Relaxed structures: F-43m AlAs(110) on P21/c Ca3WO6(10-1)

2 cells of AlAs(110) on 1 of Ca3WO6(10-1), with [001] along [010]; the film is strained by +2.5% and −0.6% in the plane and −0.8% along its normal. The learned potential PET-MAD placed the film on the substrate, for up to three pairs of terminations. DFT then relaxed up to 6 Å on each side of the interface, with the rest of the substrate held and the rest of the film rigid, and the same atoms of each slab alone.

The strained slab of F-43m AlAs(110) alone (18 Al and 18 As atoms), relaxed in r2SCAN+rVV10:
36
Lattice="5.8114 0 0 0 7.9672 0 0 0 30.24" pbc="T T F"
As 1.978 1.865 6.97
As 1.977 5.849 6.97
Al 3.156 3.857 7.653
Al 3.157 7.84 7.653
Al 0.692 1.866 9.069
Al 0.692 5.85 9.069
As 5.049 3.858 9.165
As 5.049 7.842 9.165
As 2.106 1.867 11.124
As 2.106 5.851 11.124
Al 3.571 3.859 11.161
Al 3.571 7.842 11.161
Al 0.674 1.866 13.131
As 5.035 3.858 13.13
Al 0.674 5.85 13.131
As 5.035 7.842 13.13
As 2.13 1.866 15.118
Al 3.58 3.858 15.118
As 2.13 5.85 15.118
Al 3.58 7.841 15.118
Al 0.674 1.866 17.106
As 5.035 3.858 17.106
Al 0.674 5.85 17.106
As 5.035 7.842 17.106
As 2.102 1.868 19.109
Al 3.565 3.86 19.074
As 2.102 5.852 19.109
Al 3.565 7.843 19.074
As 5.048 3.855 21.062
As 5.048 7.838 21.062
Al 0.689 1.863 21.167
Al 0.689 5.847 21.167
Al 3.152 3.857 22.576
Al 3.152 7.84 22.576
As 1.98 1.862 23.257
As 1.98 5.846 23.257

The interface (18 Al, 18 As, 21 Ca, 42 O and 7 W atoms), relaxed in r2SCAN+rVV10:
106
Lattice="5.8114 0 0 0 7.9672 0 0 0 50.4" pbc="T T F"
O 4.679 3.481 6.889
O 1.676 3.552 7.495
O 0.28 5.779 7.858
W 0.022 3.929 8.158
Ca 3.292 2.327 8.427
Ca 5.709 7.863 8.499
Ca 2.484 5.66 8.685
O 5.578 2.057 8.888
O 3.703 7.559 9.341
O 4.195 4.346 9.375
O 1.029 4.245 9.984
O 1.217 7.358 10.222
O 2.586 1.754 10.518
Ca 5.485 5.728 11.001
Ca 0.319 2.082 11.092
W 2.876 7.927 11.095
Ca 2.878 3.923 11.207
O 3.211 6.125 11.677
O 4.505 0.484 11.938
O 4.776 3.496 12.336
O 1.89 0.329 12.681
O 1.604 3.344 12.952
O 0.311 5.707 13.23
Ca 3.253 1.875 13.777
W 0 3.916 13.869
Ca 0 7.899 13.869
Ca 2.558 5.956 13.961
O 5.5 2.125 14.508
O 4.208 4.488 14.787
O 3.922 7.502 15.058
O 1.016 4.33 15.44
O 1.302 7.344 15.711
O 2.595 1.74 15.989
Ca 5.464 5.876 16.536
Ca 2.906 3.933 16.628
W 2.906 7.916 16.628
Ca 0.348 1.99 16.721
O 3.217 6.125 17.267
O 4.51 0.521 17.546
O 4.796 3.536 17.817
O 1.89 0.363 18.199
O 1.604 3.378 18.47
O 0.311 5.741 18.748
Ca 3.253 1.909 19.295
W 0 3.95 19.387
Ca 0 7.933 19.387
Ca 2.558 5.99 19.48
O 5.5 2.159 20.026
O 4.208 4.522 20.305
O 3.922 7.536 20.576
O 1.127 4.418 20.859
O 1.282 7.445 21.255
O 2.633 1.764 21.55
Ca 5.44 5.877 21.853
Ca 0.377 1.828 22.16
Ca 2.923 3.939 22.227
W 2.898 7.929 22.197
O 5.107 3.651 22.81
O 3.209 6.175 22.83
O 4.429 0.599 23.205
O 1.789 0.376 23.748
O 1.483 3.281 24.036
O 0.312 5.777 23.993
W 5.656 4.032 24.565
O 3.853 4.107 24.836
Ca 5.707 7.884 24.883
Ca 2.984 1.936 25.021
Ca 2.401 5.702 25.15
O 5.492 2.186 25.671
O 0.307 4.939 26.261
As 3.705 7.641 27.194
Al 4.983 1.961 27.402
As 3.314 3.701 27.579
Al 5.046 5.409 27.595
As 0.692 1.676 29.341
Al 2.22 7.679 29.278
As 0.717 5.723 29.499
Al 2.091 3.686 29.596
Al 5.067 1.671 31.381
Al 5.034 5.728 31.437
As 3.564 7.694 31.367
As 3.642 3.687 31.478
As 0.693 1.705 33.402
Al 2.143 3.696 33.402
As 0.693 5.689 33.402
Al 2.143 7.68 33.402
Al 5.049 1.705 35.39
As 3.598 3.697 35.389
Al 5.049 5.688 35.39
As 3.598 7.68 35.389
As 0.693 1.705 37.377
Al 2.143 3.696 37.377
As 0.693 5.689 37.377
Al 2.143 7.68 37.377
Al 5.034 1.707 39.345
Al 5.034 5.69 39.345
As 3.571 3.698 39.38
As 3.571 7.682 39.38
As 0.705 1.701 41.333
As 0.705 5.685 41.333
Al 2.158 3.693 41.438
Al 2.158 7.677 41.438
Al 4.621 1.704 42.847
Al 4.621 5.687 42.847
As 3.449 3.693 43.528
As 3.449 7.676 43.528
